Relaxed surfaces of Ta5C3N3 (P-31m)

Miller indices refer to the conventional cell with roughly a = 5.3 Å, c = 10.1 Å. A slab's termination, or an adsorbate's site, needn't be the most stable one. Unless it was free, the lattice is the bulk crystal's, which may come from another functional.

A (0001) slab with N6Ta6 beyond the crystal's formula (12 C, 18 N and 26 Ta atoms), relaxed in r2SCAN:
56
Lattice="5.3392 0 0 0 9.2477 0 0 0 30.1748" pbc="T T F"
Ta 0.85 7.323 7.835
N 1.66 8.842 8.592
N 1.966 6.017 8.681
N 4.519 7.739 8.69
Ta 2.954 7.702 9.807
Ta 0.229 9.179 10.091
Ta 2.517 4.708 10.175
N 3.668 9.22 11.003
N 0.889 1.492 11.094
N 3.483 3.173 11.07
N 3.519 6.156 11.109
N 0.904 4.63 11.17
N 0.979 7.754 11.17
Ta 4.401 1.578 12.373
Ta 1.744 3.021 12.431
Ta 4.484 4.627 12.443
Ta 1.816 0.025 12.503
Ta 1.755 6.206 12.53
Ta 4.464 7.668 12.489
C 0.859 1.516 13.77
C 3.546 3.093 13.765
C 0.896 4.624 13.807
C 3.562 6.161 13.817
C 0.893 7.725 13.828
C 3.585 9.244 13.775
Ta 0.009 3.082 15.03
Ta 0 0 15.087
Ta 2.67 1.547 15.067
Ta 2.67 4.624 15.087
Ta 5.33 6.166 15.145
Ta 2.669 7.701 15.108
C 4.446 1.522 16.347
C 1.755 0.004 16.4
C 1.777 3.087 16.358
C 4.443 4.624 16.368
C 1.793 6.155 16.41
C 4.48 7.732 16.405
Ta 3.584 3.041 17.645
Ta 0.875 1.58 17.686
Ta 0.856 4.621 17.731
Ta 3.596 6.227 17.744
Ta 3.523 9.223 17.672
Ta 0.939 7.67 17.802
N 4.36 1.494 19.005
N 4.435 4.618 19.005
N 1.821 3.092 19.066
N 1.856 6.075 19.105
N 4.45 7.755 19.081
N 1.672 0.028 19.172
Ta 2.823 4.54 20
Ta 5.11 0.069 20.083
Ta 2.385 1.546 20.368
N 0.82 1.508 21.485
N 3.373 3.23 21.493
N 3.679 0.406 21.583
Ta 4.489 1.924 22.34

A (0001) slab with Ta beyond the crystal's formula (6 C, 6 N and 11 Ta atoms), relaxed in r2SCAN:
23
Lattice="5.3392 0 0 -2.6696 4.6239 0 0 0 25.216" pbc="T T F"
Ta 0 0 7.797
N 3.613 0 8.637
N 0.863 1.495 8.637
N -1.807 3.129 8.637
Ta 1.853 0 9.979
Ta -0.927 1.605 9.979
Ta 1.743 3.019 9.979
C 3.584 0 11.319
C 0.877 1.52 11.319
C -1.792 3.104 11.319
Ta 0 0 12.608
Ta 2.67 1.541 12.608
Ta 0 3.083 12.608
C 1.755 0 13.897
C -0.877 1.52 13.897
C 1.792 3.104 13.897
Ta 3.486 0 15.237
Ta 0.927 1.605 15.237
Ta -1.743 3.019 15.237
N 1.726 0 16.579
N -0.863 1.495 16.579
N 1.807 3.129 16.579
Ta 0 0 17.419

A (0001) slab (12 C, 12 N and 20 Ta atoms), relaxed in r2SCAN:
44
Lattice="5.3392 0 0 0 9.2477 0 0 0 25.216" pbc="T T F"
Ta 5.324 0 7.845
N 3.574 0 8.63
N 0.868 1.516 8.628
N 0.868 7.732 8.628
N 3.55 3.092 8.864
N 0.91 4.624 8.877
N 3.55 6.156 8.864
Ta 1.769 3.024 9.844
Ta 4.448 4.624 9.799
Ta 1.769 6.224 9.844
Ta 1.867 0 9.987
Ta 4.412 1.563 10.024
Ta 4.412 7.685 10.024
C 3.568 0 11.334
C 0.891 1.53 11.3
C 0.922 4.624 11.328
C 0.891 7.718 11.3
C 3.542 3.082 11.352
C 3.542 6.166 11.352
Ta 5.3 0 12.614
Ta 2.647 1.533 12.636
Ta 0.022 3.091 12.58
Ta 2.709 4.624 12.602
Ta 0.022 6.157 12.58
Ta 2.647 7.715 12.636
C 1.748 0 13.888
C 4.467 1.542 13.864
C 1.779 3.094 13.916
C 4.441 4.624 13.882
C 1.779 6.153 13.916
C 4.467 7.706 13.864
Ta 3.596 3.061 15.192
Ta 0.802 4.624 15.229
Ta 3.596 6.187 15.192
Ta 3.561 0 15.417
Ta 0.901 1.6 15.372
Ta 0.901 7.648 15.372
N 1.76 0 16.339
N 4.459 1.532 16.352
N 4.459 7.715 16.352
N 1.802 3.108 16.588
N 4.434 4.624 16.586
N 1.802 6.14 16.588
Ta 2.685 4.624 17.371
